Relaxed point defects in MgTa2N4 (Cmcm)

Each is one defect in a periodic cell, named by the atoms that it adds and removes. Nearby atoms may have rearranged, and its site needn't be the most stable one. Unless it was free, the lattice is the bulk crystal's, which may come from another functional.

One interstitial H atom (HMg14N56Ta28, charge +1), loosely relaxed in r2SCAN:
99
Lattice="0 -9.8923 0 0 0 10.4172 -10.5587 -4.9461 0" pbc="T T T"
N -6.042 -9.891 0.01
N -1.503 -4.956 0.011
N -4.521 -4.946 0.002
Ta -0.026 -6.327 0.689
Ta -7.542 -11.197 0.823
Ta -9.059 -6.227 0.837
Ta -4.532 -11.198 0.851
Ta -6.034 -6.253 0.854
Ta -3.025 -6.25 0.85
Ta -1.508 -1.32 0.859
N -9.061 -12.501 1.184
N -6.043 -12.498 1.19
N -10.554 -7.557 1.2
N -4.529 -7.551 1.198
N -1.513 -7.563 1.191
N -7.552 -7.544 1.194
N -3.024 -2.607 1.192
H -9.447 -10.545 2.603
N -10.474 -10.334 2.603
N -7.613 -10.303 2.603
N -4.538 -10.296 2.604
N -1.512 -10.296 2.603
Mg -6.056 -8.787 2.601
Mg -3.028 -8.777 2.602
Mg -0.007 -8.751 2.602
Mg -9.023 -8.614 2.607
N -9.055 -5.349 2.603
N -6.03 -5.343 2.603
N -2.981 -5.348 2.603
Mg -1.439 -3.863 2.601
Mg -7.543 -3.817 2.602
Mg -4.505 -3.829 2.602
N -9.062 -12.499 4.024
N -6.045 -12.493 4.016
N -10.554 -7.552 4.008
N -1.514 -7.559 4.017
N -7.554 -7.54 4.013
N -4.531 -7.548 4.009
N -3.025 -2.604 4.015
Ta -7.543 -11.194 4.388
Ta -4.532 -11.197 4.361
Ta -6.033 -6.25 4.357
Ta -9.059 -6.223 4.374
Ta -3.026 -6.247 4.361
Ta -1.509 -1.316 4.352
Ta -0.027 -6.323 4.519
N -9.055 -9.898 5.232
N -6.042 -9.891 5.197
N -3.02 -9.893 5.208
N -1.504 -4.956 5.197
N -7.547 -4.944 5.212
N -4.522 -4.946 5.206
N -0.005 -0.005 5.215
Ta -1.538 -8.631 6.05
Ta -9.036 -13.554 6.053
Ta -7.544 -8.583 6.052
Ta -4.543 -8.584 6.051
Ta -6.024 -3.647 6.051
Ta -3.011 -3.637 6.053
Ta 0 -3.637 6.054
N -7.543 -12.237 6.407
N -9.051 -7.288 6.408
N -6.034 -7.278 6.402
N -3.016 -7.296 6.401
N -0.006 -7.293 6.408
N -4.521 -2.341 6.405
N -1.507 -2.339 6.401
Mg -9.041 -11.003 7.815
Mg -6.034 -11.01 7.813
Mg -3.029 -11.014 7.814
N -7.538 -9.481 7.812
N -4.535 -9.483 7.812
N -1.512 -9.501 7.812
Mg -10.556 -6.069 7.813
Mg -7.534 -6.063 7.813
Mg -4.521 -6.061 7.813
Mg -1.515 -6.079 7.813
N -9.052 -4.546 7.812
N -6.03 -4.536 7.813
N -3.009 -4.541 7.812
N -0.009 -4.543 7.812
N -7.545 -12.235 9.217
N -9.052 -7.285 9.217
N -6.035 -7.274 9.221
N -3.017 -7.293 9.223
N -0.007 -7.29 9.217
N -4.522 -2.338 9.22
N -1.508 -2.335 9.224
Ta -9.036 -13.554 9.566
Ta -7.543 -8.582 9.568
Ta -4.545 -8.582 9.568
Ta -1.539 -8.629 9.571
Ta -6.024 -3.643 9.571
Ta -3.01 -3.635 9.567
Ta -0.002 -3.634 9.566
N -9.054 -9.901 10.39
N -3.02 -9.894 10.416
N -7.548 -4.945 10.412
N -0.004 -0.006 10.409

One interstitial C atom (CMg14N56Ta28, charge +2), loosely relaxed in r2SCAN:
99
Lattice="0 -9.8923 0 0 0 10.4172 -10.5587 -4.9461 0" pbc="T T T"
N -4.559 -4.985 0.01
N -7.56 -4.917 0.502
Ta -9.168 -6.505 0.588
Ta -5.923 -6.497 0.592
Ta -7.542 -11.097 0.743
Ta -2.942 -6.254 0.808
Ta -1.582 -1.303 0.811
Ta -10.51 -11.181 0.861
Ta -4.569 -11.167 0.859
N -7.544 -7.681 1.102
N -9.066 -12.527 1.231
N -6.014 -12.53 1.226
N -4.496 -7.612 1.199
N -1.501 -7.583 1.184
N -0.034 -2.681 1.213
N -3.023 -2.648 1.183
C -7.553 -5.196 1.91
Mg -10.481 -13.76 2.433
Mg -4.598 -3.879 2.383
N -6.342 -5.352 2.512
N -8.758 -5.345 2.523
N -7.544 -10.373 2.606
N -4.516 -10.279 2.605
N -1.454 -10.302 2.574
Mg -2.983 -8.763 2.599
N -3.072 -5.366 2.573
N -0.014 -5.344 2.606
Mg -1.544 -3.819 2.576
Mg -7.538 -13.113 2.681
Mg -9.046 -8.788 2.691
Mg -6.057 -8.789 2.697
N -7.545 -7.553 3.999
N -10.531 -7.523 4
N -4.558 -7.522 4.003
N -1.532 -7.535 4.008
N -2.999 -2.586 4.005
N -9.039 -12.48 4.056
N -6.051 -12.476 4.058
Ta -4.52 -11.237 4.338
Ta 0.001 -6.288 4.342
Ta -3.018 -6.21 4.341
Ta -1.495 -1.273 4.339
Ta -7.541 -11.105 4.46
Ta -9.042 -6.291 4.5
Ta -6.034 -6.284 4.499
N -10.529 -14.822 5.17
N -9.053 -9.86 5.189
N -6.041 -9.862 5.192
N -3.011 -9.876 5.191
N -4.56 -4.925 5.164
N -1.518 -4.928 5.191
N -7.542 -4.952 5.268
Ta -4.474 -8.597 6.008
Ta -1.484 -8.582 6.044
Ta -0.033 -3.654 6.019
Ta -3.022 -3.635 6.046
Ta -9.033 -13.531 6.1
Ta -7.533 -8.598 6.074
Ta -6.034 -3.636 6.102
N -10.557 -12.223 6.413
N -7.538 -12.216 6.448
N -9.036 -7.263 6.378
N -6.044 -7.26 6.377
N -3.017 -7.286 6.388
N -4.517 -2.329 6.411
N -1.502 -2.339 6.386
Mg -2.981 -11.022 7.732
Mg -7.534 -6.057 7.683
Mg -1.551 -6.081 7.746
Mg -9.052 -11.053 7.815
Mg -6.024 -11.042 7.795
N -7.543 -9.522 7.789
N -4.525 -9.507 7.765
N -1.493 -9.478 7.796
N 0.001 -4.571 7.768
N -3.032 -4.533 7.798
Mg -10.554 -6.06 7.91
Mg -4.529 -6.065 7.913
N -9.018 -4.529 7.865
N -6.053 -4.525 7.869
N -10.531 -12.247 9.243
N -9.063 -7.264 9.182
N -6.024 -7.259 9.178
N -3.011 -7.291 9.197
N -4.546 -2.332 9.226
N -1.514 -2.34 9.196
N -7.54 -12.262 9.286
Ta -4.498 -8.715 9.528
Ta -0.017 -3.766 9.528
Ta -9.101 -13.505 9.649
Ta -7.535 -8.705 9.589
Ta -1.535 -8.59 9.567
Ta -5.966 -3.588 9.647
Ta -2.98 -3.628 9.567
N -9.103 -9.931 10.363
N -5.989 -9.93 10.363
N -2.977 -9.905 10.395
N -10.531 -5.008 10.4
N -1.546 -4.954 10.393

One interstitial C atom (CMg14N56Ta28, charge +4), loosely relaxed in r2SCAN:
99
Lattice="0 -9.8923 0 0 0 10.4172 -10.5587 -4.9461 0" pbc="T T T"
N -9.058 -9.89 0.031
N -7.542 -4.936 0.005
N -1.485 -4.947 0.019
Ta -8.919 -6.233 0.533
Ta -7.553 -11.215 0.836
Ta -2.985 -6.252 0.847
Ta -1.614 -1.206 0.776
Ta -10.546 -11.224 0.879
Ta -4.561 -11.205 0.862
Ta -5.969 -6.255 0.86
N -9.038 -12.546 1.206
N -6.034 -12.514 1.186
N -4.517 -7.556 1.195
N -1.503 -7.564 1.19
N -7.532 -7.544 1.157
N -3.022 -2.583 1.188
N -10.552 -7.484 1.422
N -10.547 -10.306 2.603
N -7.497 -10.347 2.603
N -4.548 -10.291 2.602
N -1.555 -10.301 2.602
Mg -8.936 -8.894 2.608
Mg -6.031 -8.773 2.599
Mg -3.046 -8.767 2.606
Mg -0.042 -8.811 2.599
C -10.21 -6.87 2.598
N -9.366 -5.784 2.6
N -3.017 -5.361 2.603
N -6.069 -5.335 2.602
Mg -4.517 -3.838 2.608
Mg -1.553 -3.85 2.603
Mg -7.462 -3.744 2.599
N -0.001 -2.53 3.776
N -9.04 -12.541 3.995
N -6.035 -12.511 4.018
N -4.516 -7.551 4.01
N -1.505 -7.561 4.013
N -7.534 -7.542 4.043
N -3.025 -2.578 4.019
Ta -10.548 -11.225 4.331
Ta -4.561 -11.197 4.346
Ta -5.97 -6.254 4.35
Ta -7.551 -11.216 4.375
Ta -2.984 -6.248 4.365
Ta -1.612 -1.205 4.43
Ta -8.917 -6.235 4.668
N -10.546 -14.83 5.226
N -9.06 -9.891 5.172
N -6.039 -9.89 5.223
N -3.012 -9.882 5.206
N -7.543 -4.939 5.201
N -4.517 -4.935 5.202
N -1.485 -4.945 5.188
Ta -7.481 -8.626 6.034
Ta -3.011 -3.635 6.032
Ta -9.054 -13.486 6.083
Ta -4.501 -8.565 6.067
Ta -1.485 -8.559 6.075
Ta -0.006 -3.745 6.079
Ta -6.007 -3.615 6.064
N -1.443 -2.357 6.322
N -10.547 -12.214 6.413
N -7.529 -12.214 6.404
N -9.087 -7.302 6.375
N -6.03 -7.287 6.408
N -3.003 -7.269 6.406
N -4.507 -2.332 6.411
Mg -9.007 -11.008 7.813
Mg -6.023 -10.986 7.813
Mg -3.035 -10.995 7.814
N -10.554 -9.518 7.814
N -7.555 -9.467 7.811
N -4.513 -9.474 7.811
N -1.505 -9.489 7.811
Mg -7.494 -6.065 7.804
Mg -1.542 -6.063 7.81
Mg -4.509 -6.03 7.819
N -9.027 -4.543 7.811
N -6.03 -4.532 7.81
N -2.993 -4.5 7.811
Mg 0.001 -1.13 7.807
N -10.547 -12.209 9.209
N -7.529 -12.211 9.218
N -9.085 -7.302 9.244
N -6.027 -7.283 9.212
N -3.004 -7.268 9.217
N -4.507 -2.329 9.215
N -1.444 -2.353 9.298
Ta -9.053 -13.479 9.533
Ta -1.485 -8.555 9.542
Ta -0.008 -3.738 9.547
Ta -7.477 -8.619 9.586
Ta -4.504 -8.565 9.554
Ta -6.007 -3.615 9.55
Ta -3.01 -3.635 9.584
N -6.037 -9.892 10.399
N -3.009 -9.882 10.413
N -10.545 -4.94 10.397
N -4.516 -4.937 10.415

One interstitial C atom (CMg14N56Ta28), loosely relaxed in r2SCAN:
99
Lattice="0 -9.8923 0 0 0 10.4172 -10.5587 -4.9461 0" pbc="T T T"
N -1.494 -4.954 0.002
N -4.524 -4.942 0.013
N -10.462 -14.602 0.278
Ta -10.475 -11.142 0.74
Ta -7.52 -11.167 0.83
Ta -4.509 -11.18 0.768
Ta -6.038 -6.228 0.82
Ta -3.087 -6.189 0.768
Ta -1.571 -1.217 0.817
C -0.959 -9.086 0.909
Ta -9.043 -6.285 0.857
N -4.535 -7.584 1.149
N -8.978 -12.478 1.167
N -6.022 -12.523 1.152
N -1.323 -7.833 1.166
N -7.553 -7.564 1.204
N -3.03 -2.621 1.19
N -0.012 -2.626 1.175
Mg -1.505 -3.818 2.414
Mg -6.031 -8.765 2.512
Mg -7.555 -3.824 2.464
Mg -4.526 -3.799 2.55
N -7.541 -10.285 2.602
N -4.546 -10.318 2.574
Mg -9.063 -8.778 2.6
N -9.037 -5.379 2.625
N -6.033 -5.352 2.585
N -2.986 -5.392 2.551
N -0.024 -5.376 2.553
N -1.528 -10.369 2.682
Mg -3.062 -8.84 2.856
Mg -10.507 -13.849 3.121
N -9.075 -12.497 4.01
N -6.058 -12.51 3.985
N -10.548 -7.589 4.011
N -7.533 -7.569 4.008
N -1.513 -7.576 3.983
N -4.519 -7.542 3.978
N -3.045 -2.648 4.011
Ta -7.544 -11.214 4.34
Ta -4.553 -11.211 4.328
Ta -6.031 -6.253 4.342
Ta -3.025 -6.224 4.35
Ta -0.002 -6.205 4.322
Ta -9.034 -6.29 4.372
Ta -1.523 -1.413 4.402
N -10.547 -14.826 5.147
N -3.045 -9.882 5.124
N -9.074 -9.909 5.194
N -6.04 -9.908 5.204
N -7.545 -4.962 5.224
N -4.518 -4.964 5.194
N -1.51 -4.984 5.242
Ta -7.529 -8.572 6.042
Ta -4.53 -8.629 6.028
Ta -1.518 -8.563 5.953
Ta -9.052 -13.56 6.071
Ta -10.551 -8.623 6.065
Ta -6.055 -3.666 6.062
Ta -3.041 -3.627 6.067
N -7.553 -12.246 6.394
N -9.055 -7.293 6.397
N -6.024 -7.296 6.374
N -3.013 -7.291 6.362
N -0.015 -7.297 6.389
N -4.541 -2.352 6.387
N -1.504 -2.353 6.39
Mg -1.501 -5.999 7.634
Mg -9.057 -10.993 7.739
N -1.527 -9.546 7.695
Mg -4.539 -6.083 7.749
Mg -0.013 -1.18 7.733
Mg -6.043 -11.024 7.821
N -10.552 -9.468 7.826
N -7.559 -9.474 7.801
N -4.55 -9.458 7.785
N -9.1 -4.532 7.837
N -6.03 -4.542 7.816
N -3.028 -4.532 7.817
Mg -7.563 -6.041 7.929
Mg -3.069 -11.03 7.986
N -7.513 -12.175 9.187
N -6.08 -7.251 9.202
N -0.032 -7.293 9.222
N -9.079 -7.198 9.231
N -3.039 -7.228 9.16
N -4.528 -2.296 9.176
N -1.506 -2.239 9.227
Ta -1.652 -8.536 9.3
Ta -8.948 -13.456 9.572
Ta -7.625 -8.581 9.55
Ta -4.639 -8.602 9.584
Ta -2.968 -3.697 9.611
Ta -5.947 -3.635 9.601
Ta -0.06 -3.627 9.633
N -3.113 -9.923 10.237
N -9.025 -9.877 10.408
N -6.037 -9.861 10.398
N -7.564 -4.936 10.4

One interstitial Al atom (AlMg14N56Ta28, charge +3), loosely relaxed in r2SCAN:
99
Lattice="0 -9.8923 0 0 0 10.4172 -10.5587 -4.9461 0" pbc="T T T"
N -9.044 -9.893 0.012
N -1.5 -4.954 0.003
Ta -8.909 -6.241 0.582
Ta -1.629 -1.303 0.582
Ta -10.547 -11.184 0.856
Ta -7.554 -11.22 0.855
Ta -4.576 -11.21 0.856
Ta -5.953 -6.258 0.856
Ta -2.979 -6.279 0.856
N -9.054 -12.512 1.188
N -6.036 -12.516 1.194
N -10.549 -7.563 1.166
N -4.506 -7.573 1.192
N -1.487 -7.57 1.192
N -7.515 -7.547 1.156
N -3.028 -2.604 1.162
Mg -10.552 -13.661 2.605
N -1.442 -10.397 2.604
N -10.552 -10.295 2.602
N -7.519 -10.311 2.602
N -4.52 -10.305 2.602
Mg -2.947 -8.862 2.599
Mg -8.979 -8.815 2.57
Mg -6.009 -8.779 2.607
Al -10.549 -6.497 2.604
N -9.098 -5.449 2.601
N -6.019 -5.359 2.602
N -3.022 -5.37 2.602
Mg -7.594 -3.913 2.596
Mg -1.569 -3.869 2.603
Mg -4.533 -3.835 2.605
N -9.055 -12.511 4.014
N -6.036 -12.514 4.013
N -10.551 -7.56 4.043
N -4.506 -7.571 4.015
N -1.487 -7.567 4.014
N -7.512 -7.546 4.046
N -3.03 -2.603 4.043
Ta -10.545 -11.182 4.349
Ta -7.555 -11.22 4.35
Ta -4.574 -11.206 4.35
Ta -5.953 -6.255 4.353
Ta -2.979 -6.279 4.351
Ta -8.907 -6.252 4.621
Ta -1.63 -1.302 4.622
N -9.044 -9.897 5.203
N -6.028 -9.899 5.213
N -3.015 -9.887 5.215
N -1.5 -4.952 5.201
N -7.523 -4.938 5.209
N -4.512 -4.949 5.212
N -10.55 -14.822 5.282
Ta -10.542 -8.625 6.032
Ta -7.477 -8.633 6.045
Ta -3.048 -3.692 6.044
Ta -9.06 -13.489 6.08
Ta -4.5 -8.569 6.074
Ta -1.47 -8.541 6.083
Ta -6.031 -3.621 6.07
N -10.544 -12.197 6.423
N -7.525 -12.214 6.401
N -9.038 -7.29 6.41
N -6.017 -7.293 6.413
N -3.007 -7.27 6.401
N -4.515 -2.346 6.41
N -1.496 -2.346 6.405
Mg -9.031 -10.978 7.804
Mg -6.012 -11.007 7.815
Mg -3.021 -11.032 7.811
N -10.545 -9.469 7.811
N -7.526 -9.489 7.812
N -4.498 -9.494 7.811
N -1.516 -9.477 7.811
Mg -7.516 -6.082 7.808
Mg -4.524 -6.059 7.821
Mg -10.543 -6.04 7.815
Mg -1.496 -6.031 7.813
N -9.019 -4.528 7.811
N -6.038 -4.546 7.81
N -3.01 -4.548 7.811
N -10.546 -12.197 9.201
N -7.525 -12.214 9.22
N -9.039 -7.291 9.212
N -6.017 -7.293 9.21
N -3.009 -7.272 9.223
N -4.516 -2.346 9.215
N -1.497 -2.348 9.218
Ta -9.061 -13.484 9.538
Ta -4.502 -8.574 9.548
Ta -1.473 -8.543 9.537
Ta -6.03 -3.625 9.547
Ta -10.542 -8.627 9.587
Ta -7.478 -8.63 9.577
Ta -3.049 -3.694 9.578
N -10.55 -14.828 10.337
N -6.027 -9.901 10.406
N -3.014 -9.888 10.408
N -4.514 -4.953 10.406
N -7.523 -4.937 10.414

One interstitial Al atom (AlMg14N56Ta28, charge +1), loosely relaxed in r2SCAN:
99
Lattice="0 -9.8923 0 0 0 10.4172 -10.5587 -4.9461 0" pbc="T T T"
Ta -7.486 -11.306 0.73
Ta -0.085 -6.349 0.73
Ta -4.475 -11.192 0.801
Ta -6.096 -6.267 0.808
Ta -3.093 -6.252 0.797
Ta -9.07 -6.135 0.774
Ta -1.474 -1.297 0.809
N -9.06 -12.53 1.15
N -6.039 -12.521 1.197
N -10.479 -7.67 1.164
N -7.617 -7.664 1.161
N -4.546 -7.593 1.181
N -1.52 -7.585 1.199
N -3.01 -2.636 1.185
Al -9.039 -8.98 1.427
N -10.411 -10.167 2.536
N -7.73 -10.155 2.53
Mg -6.072 -8.786 2.523
Mg -1.493 -3.842 2.472
N -4.549 -10.307 2.571
N -1.503 -10.313 2.572
Mg -3.038 -8.77 2.577
Mg -0.017 -8.757 2.602
N -6.063 -5.369 2.568
N -3.02 -5.361 2.57
N -9.063 -5.326 2.575
Mg -7.55 -3.817 2.615
Mg -4.523 -3.826 2.569
Mg -9.076 -8.82 3.671
N -9.065 -12.477 3.981
N -6.067 -12.468 3.969
N -4.543 -7.529 3.998
N -1.514 -7.525 3.972
N -3.037 -2.582 3.998
N -7.57 -7.514 4.064
N -0.001 -2.563 4.07
Ta -7.542 -11.2 4.345
Ta -4.542 -11.155 4.34
Ta -6.051 -6.25 4.338
Ta -0.042 -6.255 4.341
Ta -3.048 -6.211 4.336
Ta -1.536 -1.314 4.34
Ta -9.069 -6.099 4.378
N -6.046 -9.86 5.154
N -3.026 -9.871 5.175
N -0.001 -9.855 5.191
N -7.554 -4.907 5.18
N -4.537 -4.923 5.173
N -1.515 -4.92 5.165
N -9.061 -9.912 5.275
Ta -4.534 -8.587 6.041
Ta -1.535 -8.568 6.034
Ta -6.04 -3.626 6.031
Ta -3.048 -3.644 6.039
Ta -9.068 -13.451 6.053
Ta -7.533 -8.55 6.096
Ta -0.047 -3.62 6.096
N -7.54 -12.19 6.354
N -9.061 -7.27 6.42
N -6.031 -7.267 6.412
N -3.025 -7.278 6.382
N -0.022 -7.245 6.356
N -4.54 -2.33 6.383
N -1.533 -2.323 6.412
Mg -10.538 -6.015 7.713
Mg -3.02 -11.023 7.794
N -7.521 -9.514 7.787
N -4.522 -9.479 7.796
N -1.506 -9.477 7.785
Mg -4.532 -6.077 7.814
Mg -7.567 -6.023 7.789
N -0.027 -4.564 7.794
N -9.055 -4.49 7.789
N -6.047 -4.523 7.783
N -3.032 -4.524 7.796
Mg -9.057 -10.999 7.934
Mg -6.017 -11.035 7.881
Mg -1.539 -6.083 7.919
N -7.538 -12.185 9.218
N -9.05 -7.261 9.172
N -6.025 -7.254 9.2
N -3.019 -7.266 9.205
N -0.02 -7.226 9.216
N -4.539 -2.337 9.219
N -1.525 -2.318 9.216
Ta -7.473 -8.562 9.476
Ta -0.028 -3.587 9.474
Ta -9.056 -13.589 9.602
Ta -1.481 -8.658 9.569
Ta -4.473 -8.599 9.577
Ta -6.053 -3.7 9.563
Ta -3.047 -3.651 9.575
N -9.06 -9.908 10.297
N -6.059 -9.902 10.378
N -3.041 -9.906 10.403
N -0.027 -9.899 10.385
N -7.513 -4.962 10.377
N -4.517 -4.961 10.406
N -1.515 -4.962 10.387

One interstitial B atom (BMg14N56Ta28, charge +3), loosely relaxed in r2SCAN:
99
Lattice="0 -9.8923 0 0 0 10.4172 -10.5587 -4.9461 0" pbc="T T T"
N -10.549 -14.823 0.023
N -9.041 -9.891 0.007
N -6.053 -9.888 0.017
N -4.537 -4.927 0.025
Ta -9.132 -6.246 0.649
Ta -5.947 -6.242 0.649
Ta -10.542 -11.216 0.86
Ta -7.541 -11.196 0.866
Ta -4.532 -11.214 0.86
Ta -2.979 -6.248 0.852
Ta -1.536 -1.306 0.854
N -9.048 -12.523 1.203
N -6.042 -12.519 1.2
N -1.51 -7.555 1.191
N -4.518 -7.543 1.168
N -3.02 -2.607 1.193
N -0.015 -2.598 1.174
N -7.543 -7.452 1.344
Mg -10.493 -13.773 2.6
N -7.546 -10.286 2.601
N -4.518 -10.294 2.601
N -1.48 -10.287 2.601
Mg -9.098 -8.757 2.607
Mg -5.999 -8.763 2.581
Mg -2.996 -8.775 2.605
B -7.541 -6.481 2.602
N -8.834 -5.544 2.602
N -6.251 -5.538 2.6
N -0.009 -5.351 2.601
N -3.05 -5.344 2.601
Mg -4.609 -3.89 2.6
Mg -7.55 -3.787 2.605
Mg -1.54 -3.834 2.601
N -7.543 -7.448 3.86
N -9.046 -12.516 4.001
N -6.042 -12.515 4
N -1.508 -7.551 4.011
N -4.514 -7.539 4.031
N -3.02 -2.603 4.01
N -0.014 -2.594 4.03
Ta -10.539 -11.213 4.348
Ta -7.534 -11.19 4.341
Ta -4.53 -11.21 4.347
Ta -2.972 -6.243 4.357
Ta -1.531 -1.304 4.352
Ta -5.94 -6.251 4.55
Ta -9.127 -6.236 4.556
N -10.55 -14.822 5.179
N -9.042 -9.888 5.193
N -6.051 -9.889 5.193
N -3.027 -9.885 5.21
N -4.536 -4.928 5.177
N -1.506 -4.937 5.205
N -7.546 -4.936 5.27
Ta -4.486 -8.619 6.037
Ta -0.026 -3.672 6.035
Ta -9.03 -13.499 6.074
Ta -7.534 -8.65 6.058
Ta -1.499 -8.565 6.062
Ta -6.047 -3.611 6.069
Ta -3.015 -3.613 6.061
N -7.538 -12.208 6.413
N -9.023 -7.297 6.369
N -6.057 -7.292 6.376
N -3.018 -7.285 6.406
N 0.001 -7.267 6.399
N -4.52 -2.321 6.398
N -1.5 -2.335 6.407
Mg -9.065 -10.998 7.811
Mg -6.01 -11.003 7.803
Mg -3.01 -10.99 7.813
N -10.553 -9.473 7.809
N -7.539 -9.481 7.811
N -4.534 -9.47 7.811
N -1.493 -9.478 7.81
Mg -7.537 -6.05 7.812
Mg -4.506 -6.073 7.806
Mg -1.512 -6.045 7.811
N -9.071 -4.537 7.81
N -6.012 -4.534 7.809
N -3.031 -4.531 7.809
Mg -0.019 -1.127 7.811
N -7.541 -12.205 9.208
N -6.059 -7.291 9.242
N -3.02 -7.283 9.213
N -0.001 -7.266 9.222
N -4.521 -2.317 9.221
N -1.502 -2.334 9.215
N -9.025 -7.295 9.25
Ta -9.034 -13.498 9.543
Ta -6.049 -3.602 9.543
Ta -7.537 -8.648 9.559
Ta -4.49 -8.613 9.583
Ta -1.502 -8.562 9.555
Ta -0.031 -3.673 9.579
Ta -3.017 -3.613 9.552
N -7.543 -4.941 10.345
N -3.024 -9.887 10.406
N -1.506 -4.94 10.412

One interstitial B atom (BMg14N56Ta28, charge +1), loosely relaxed in r2SCAN:
99
Lattice="0 -9.8923 0 0 0 10.4172 -10.5587 -4.9461 0" pbc="T T T"
N -8.831 -9.735 0.256
Ta -7.479 -11.442 0.6
Ta -4.489 -11.173 0.789
Ta -6.015 -6.271 0.802
Ta -3.066 -6.254 0.818
Ta -9.049 -6.242 0.806
Ta -1.477 -1.298 0.841
Ta -0.052 -6.308 0.863
N -9.01 -12.554 1.17
N -6.003 -12.557 1.195
N -7.532 -7.76 1.219
N -4.491 -7.629 1.206
N -1.478 -7.596 1.226
N -3 -2.633 1.169
N -0.007 -2.638 1.188
B -7.981 -9.16 1.369
N -7.613 -10.053 2.463
Mg -2.99 -8.781 2.514
Mg -1.54 -3.84 2.476
Mg -10.557 -13.736 2.634
N -4.522 -10.332 2.573
N -1.504 -10.311 2.604
N -9.043 -5.372 2.579
N -6.051 -5.373 2.568
N -3.034 -5.359 2.583
N -0.044 -5.383 2.618
Mg -7.552 -3.842 2.594
Mg -4.532 -3.814 2.562
Mg -5.927 -8.745 2.795
Mg -9.25 -8.82 3.209
N -9.062 -12.479 3.974
N -6.068 -12.467 3.966
N -1.54 -7.558 4.021
N -7.571 -7.52 4.04
N -4.552 -7.53 4.009
N -3.027 -2.598 4.01
N -0.019 -2.579 4.059
Ta -7.556 -11.208 4.338
Ta -4.517 -11.171 4.347
Ta -3.049 -6.245 4.347
Ta -0.058 -6.26 4.377
Ta -9.072 -6.182 4.371
Ta -6.053 -6.204 4.352
Ta -1.527 -1.31 4.363
N -9.068 -9.847 5.124
N -6.04 -9.844 5.101
N -10.556 -14.808 5.192
N -3.03 -9.89 5.205
N -7.556 -4.919 5.185
N -4.544 -4.931 5.198
N -1.517 -4.941 5.222
Ta -9.071 -13.515 6.025
Ta -4.533 -8.607 6.045
Ta -7.543 -8.547 6.003
Ta -6.02 -3.591 6.027
Ta -1.53 -8.561 6.065
Ta -3.011 -3.658 6.063
Ta -0.015 -3.652 6.11
N -7.556 -12.174 6.305
N -9.051 -7.276 6.417
N -6.044 -7.279 6.404
N -3.038 -7.287 6.391
N 0 -7.272 6.4
N -4.531 -2.333 6.392
N -1.513 -2.342 6.429
Mg -9.04 -11.072 7.748
N -7.535 -9.536 7.735
Mg -4.497 -6.077 7.71
Mg -7.548 -6.045 7.716
Mg -3.002 -11.022 7.82
N -4.503 -9.474 7.796
N -1.49 -9.483 7.811
Mg -10.546 -6.06 7.757
N -9.036 -4.522 7.781
N -6.04 -4.541 7.769
N -3.005 -4.543 7.818
N -10.489 -9.486 7.855
Mg -5.979 -11.032 7.978
Mg -1.473 -6.028 8
N -7.531 -12.2 9.18
N -9.005 -7.281 9.216
N -6.001 -7.266 9.223
N -2.972 -7.265 9.228
N -4.512 -2.353 9.195
N -1.478 -2.342 9.224
N -10.519 -12.198 9.25
Ta -7.475 -8.579 9.402
Ta -9.019 -13.644 9.588
Ta -4.465 -8.587 9.575
Ta -1.442 -8.601 9.573
Ta -6.003 -3.806 9.568
Ta -3.05 -3.647 9.596
Ta -0.013 -3.587 9.621
N -5.98 -9.958 10.29
N -3.017 -9.896 10.411
N -7.538 -5.017 10.398
N -4.493 -4.978 10.416
N -1.413 -4.982 10.404
N -0.003 -0.024 10.405
